Relaxed structures: P21/m TaSe3(10-1) on F-43m AlSb(110)

3 cells of TaSe3(10-1) on 5 of AlSb(110), with [010] along [1-11]; the film is strained by +3.1% and +1.2% in the plane and −1.5% along its normal. The learned potential PET-MAD placed the film on the substrate, for up to three pairs of terminations. DFT then relaxed up to 6 Å on each side of the interface, with the rest of the substrate held and the rest of the film rigid, and the same atoms of each slab alone.

The interface (55 Al, 55 Sb, 72 Se and 24 Ta atoms), relaxed in r2SCAN+rVV10:
206
Lattice="-8.7189 6.1652 0 -4.3594 -12.3304 0 0 0 53.76" pbc="T T F"
Sb -6.543 -10.596 7.406
Sb -10.903 -4.431 7.406
Sb -6.543 -4.431 7.406
Sb -2.184 -4.431 7.406
Sb -6.543 1.735 7.406
Al -4.366 -11.844 8.216
Al -8.726 -5.679 8.216
Al -4.366 -5.679 8.216
Al -8.726 0.486 8.216
Al -4.366 0.486 8.216
Al -6.537 -9.275 9.733
Al -10.896 -3.109 9.733
Al -6.537 -3.109 9.733
Al -2.177 -3.109 9.733
Al -6.537 3.056 9.733
Sb -8.717 -7.724 9.872
Sb -4.357 -7.724 9.872
Sb -8.717 -1.559 9.872
Sb -4.357 -1.559 9.872
Sb -8.717 4.606 9.872
Al -4.36 -12.31 12.031
Sb -6.538 -10.76 11.986
Al -8.72 -6.145 12.031
Al -4.36 -6.145 12.031
Sb -10.897 -4.595 11.986
Sb -6.538 -4.595 11.986
Sb -2.178 -4.595 11.986
Al -8.72 0.02 12.031
Al -4.36 0.02 12.031
Sb -6.538 1.571 11.986
Al -6.539 -9.248 14.189
Sb -8.719 -7.707 14.189
Sb -4.359 -7.707 14.189
Al -10.899 -3.083 14.189
Al -6.539 -3.083 14.189
Al -2.18 -3.083 14.189
Sb -8.719 -1.541 14.189
Sb -4.359 -1.541 14.189
Al -6.539 3.083 14.189
Sb -8.719 4.624 14.189
Al -8.719 -6.165 16.368
Al -4.359 -6.165 16.368
Sb -10.899 -4.624 16.368
Sb -6.539 -4.624 16.368
Sb -2.18 -4.624 16.368
Al -8.719 0 16.368
Al -4.359 0 16.368
Al 0 0 16.368
Sb -6.539 1.541 16.368
Sb -2.18 1.541 16.368
Al -6.539 -9.248 18.548
Sb -8.719 -7.707 18.548
Sb -4.359 -7.707 18.548
Al -10.899 -3.083 18.548
Al -6.539 -3.083 18.548
Al -2.18 -3.083 18.548
Sb -8.719 -1.541 18.548
Sb -4.359 -1.541 18.548
Al -6.539 3.083 18.548
Sb -8.719 4.624 18.548
Al -8.719 -6.165 20.728
Al -4.359 -6.165 20.728
Sb -10.899 -4.624 20.728
Sb -6.539 -4.624 20.728
Sb -2.18 -4.624 20.728
Al -8.719 0 20.728
Al -4.359 0 20.728
Al 0 0 20.728
Sb -6.539 1.541 20.728
Sb -2.18 1.541 20.728
Al -6.539 -9.248 22.907
Sb -8.719 -7.707 22.907
Sb -4.359 -7.707 22.907
Al -10.899 -3.083 22.907
Al -6.539 -3.083 22.907
Al -2.18 -3.083 22.907
Sb -8.719 -1.541 22.907
Sb -4.359 -1.541 22.907
Al -6.539 3.083 22.907
Sb -8.719 4.624 22.907
Sb -2.198 1.518 25.039
Al -4.356 -12.303 25.071
Al -8.696 -6.138 25.052
Al -4.327 -6.145 25.055
Sb -10.882 -4.617 25.092
Sb -6.51 -4.601 25.081
Sb -2.149 -4.62 25.078
Al -4.38 0.001 25.078
Sb -6.58 1.529 25.089
Al -8.736 -0.065 25.16
Sb -4.283 -7.847 27.115
Al -6.603 3.28 27.12
Al -6.478 -9.31 27.218
Sb -8.663 -7.747 27.182
Al -2.141 -2.98 27.181
Al -6.514 -3.119 27.308
Sb -4.353 -1.518 27.276
Sb -8.762 4.778 27.329
Al -10.88 -3.299 27.432
Sb -8.75 -1.647 27.382
Al -4.515 -5.947 28.862
Al -8.788 -5.814 28.951
Al -4.084 0.424 29.079
Sb -6.549 1.52 29.085
Sb -2.254 -4.658 29.236
Al -8.743 0.094 29.424
Sb -6.568 -4.539 29.547
Al -4.49 -12.228 29.596
Sb -6.399 -10.342 29.618
Sb -10.947 -4.608 29.775
Se -0.966 -1.745 31.158
Se -4.017 0.115 31.518
Se -6.586 2.59 31.479
Se -8.448 0.048 31.918
Se -2.558 -4.079 32.001
Se -5.417 -1.893 31.979
Se -4.201 -6.29 32.478
Se -9.995 -2.214 32.516
Se -7.008 -4.079 32.689
Ta -8.876 2.529 32.985
Ta -2.91 -1.744 33.062
Ta -6.102 0.477 33.122
Se -5.536 -8.191 33.257
Se -11.342 -4.079 33.3
Se -8.615 -6.381 33.605
Se -1.462 0.566 33.598
Se -4.364 2.614 33.609
Se -7.318 4.741 33.575
Ta -3.133 -7.88 34.353
Ta -6.114 -5.846 34.356
Ta -8.948 -3.843 34.389
Se -4.391 -3.569 34.711
Se -7.347 -1.481 34.719
Se -10.229 0.567 34.697
Se -4.305 -0.342 34.943
Se -1.357 -2.373 35.025
Se -7.233 1.791 35.017
Ta -9.877 -8.19 35.449
Ta -7.027 -10.335 35.493
Ta -12.82 -6.218 35.499
Se -4.469 -9.78 35.984
Se -7.306 -7.769 36.095
Se -10.329 -5.623 36.12
Se -4.299 -6.443 36.194
Se -10.112 -2.331 36.215
Se -7.2 -4.406 36.276
Ta -2.724 -4.232 36.624
Ta -5.631 -2.177 36.624
Ta -8.537 -0.122 36.624
Se -1.702 0.262 37.159
Se -4.608 2.317 37.159
Se -7.514 4.372 37.159
Se -3.287 -1.974 37.897
Se -6.194 0.082 37.897
Se -9.1 2.137 37.897
Se -4.709 -3.918 38.34
Se -7.615 -1.862 38.34
Se -10.522 0.193 38.34
Se -5.119 -7.688 39.504
Se -8.025 -5.633 39.504
Se -10.932 -3.578 39.504
Se -6.536 -9.626 39.95
Se -9.442 -7.571 39.95
Se -12.348 -5.516 39.95
Se -0.859 -1.601 40.691
Se -3.765 0.454 40.691
Se -6.672 2.509 40.691
Ta -4.191 -9.421 41.226
Ta -7.097 -7.366 41.226
Ta -10.004 -5.311 41.226
Se -2.61 -7.186 41.607
Se -5.517 -5.131 41.607
Se -8.423 -3.076 41.607
Se -2.446 -3.858 41.669
Se -5.352 -1.803 41.669
Se -8.258 0.252 41.669
Ta -2.832 -1.322 42.393
Ta -5.739 0.733 42.393
Ta -8.645 2.788 42.393
Se -5.502 -11.262 42.771
Se -8.408 -9.207 42.771
Se -11.314 -7.152 42.771
Se -5.376 -8.011 43.122
Se -8.282 -5.956 43.122
Se -11.188 -3.901 43.122
Ta -3.687 -5.625 43.489
Ta -6.594 -3.57 43.489
Ta -9.5 -1.515 43.489
Se -4.078 -3.088 44.197
Se -6.984 -1.033 44.197
Se -9.891 1.022 44.197
Se -1.015 -1.827 44.286
Se -3.921 0.228 44.286
Se -6.827 2.283 44.286
Ta -6.684 -9.852 44.664
Ta -9.591 -7.797 44.664
Ta -12.497 -5.742 44.664
Se -2.748 -7.382 45.198
Se -5.654 -5.326 45.198
Se -8.56 -3.271 45.198
Se -4.349 -9.633 45.953
Se -7.255 -7.578 45.953
Se -10.161 -5.523 45.953
Se -1.394 0.715 46.387
Se -4.3 2.77 46.387
Se -7.206 4.825 46.387

The strained slab of P21/m TaSe3(10-1) alone (72 Se and 24 Ta atoms), relaxed in r2SCAN+rVV10:
96
Lattice="-8.7189 6.1652 0 -4.3594 -12.3304 0 0 0 28" pbc="T T F"
Se -1.125 -1.989 6.563
Se -4.031 0.066 6.563
Se -6.937 2.121 6.563
Se -2.578 -4.042 6.993
Se -5.485 -1.987 6.993
Se -8.391 0.069 6.993
Se -4.131 -6.233 7.712
Se -7.037 -4.177 7.712
Se -9.944 -2.122 7.712
Ta -3.127 -1.737 8.225
Ta -6.033 0.318 8.225
Ta -8.939 2.373 8.225
Se -1.525 0.524 8.621
Se -4.431 2.579 8.621
Se -7.337 4.634 8.621
Se -5.705 -8.463 8.722
Se -8.611 -6.408 8.722
Se -11.518 -4.353 8.722
Ta -3.195 -7.992 9.444
Ta -6.101 -5.937 9.444
Ta -9.007 -3.882 9.444
Se -4.429 -3.57 9.805
Se -7.335 -1.515 9.805
Se -10.242 0.541 9.805
Se -1.405 -2.384 10.135
Se -4.311 -0.329 10.135
Se -7.217 1.726 10.135
Ta -6.978 -10.275 10.519
Ta -9.884 -8.22 10.519
Ta -12.79 -6.165 10.519
Se -4.466 -9.798 11.257
Se -7.372 -7.743 11.257
Se -4.289 -6.453 11.331
Se -10.278 -5.688 11.257
Se -7.196 -4.398 11.331
Se -10.102 -2.343 11.331
Ta -2.712 -4.219 11.699
Ta -5.618 -2.164 11.699
Ta -8.524 -0.109 11.699
Se -1.689 0.275 12.234
Se -4.596 2.33 12.234
Se -7.502 4.385 12.234
Se -3.275 -1.961 12.972
Se -6.181 0.094 12.972
Se -9.087 2.15 12.972
Se -4.696 -3.905 13.416
Se -7.603 -1.85 13.416
Se -10.509 0.206 13.416
Se -5.106 -7.675 14.579
Se -8.013 -5.62 14.579
Se -10.919 -3.565 14.579
Se -6.523 -9.613 15.025
Se -9.43 -7.558 15.025
Se -12.336 -5.503 15.025
Se -0.847 -1.588 15.767
Se -3.753 0.467 15.767
Se -6.659 2.522 15.767
Ta -4.178 -9.408 16.302
Ta -7.085 -7.353 16.302
Ta -9.991 -5.298 16.302
Se -2.598 -7.174 16.682
Se -5.504 -5.118 16.682
Se -2.433 -3.845 16.744
Se -8.41 -3.063 16.682
Se -5.339 -1.79 16.744
Se -8.246 0.265 16.744
Ta -2.82 -1.309 17.468
Ta -5.726 0.746 17.468
Ta -8.632 2.801 17.468
Se -5.489 -11.249 17.846
Se -8.395 -9.194 17.846
Se -11.302 -7.139 17.846
Se -5.363 -7.998 18.197
Se -8.269 -5.943 18.197
Se -11.176 -3.888 18.197
Ta -3.675 -5.612 18.565
Ta -6.581 -3.558 18.565
Ta -9.487 -1.502 18.565
Se -4.066 -3.075 19.272
Se -6.972 -1.02 19.272
Se -9.878 1.035 19.272
Se -1.002 -1.814 19.361
Se -3.908 0.241 19.361
Se -6.815 2.296 19.361
Ta -6.672 -9.839 19.74
Ta -9.578 -7.784 19.74
Ta -12.484 -5.729 19.74
Se -2.735 -7.369 20.273
Se -5.641 -5.314 20.273
Se -8.548 -3.259 20.273
Se -4.336 -9.62 21.028
Se -7.242 -7.565 21.028
Se -10.149 -5.51 21.028
Se -1.381 0.727 21.462
Se -4.287 2.783 21.462
Se -7.194 4.838 21.462
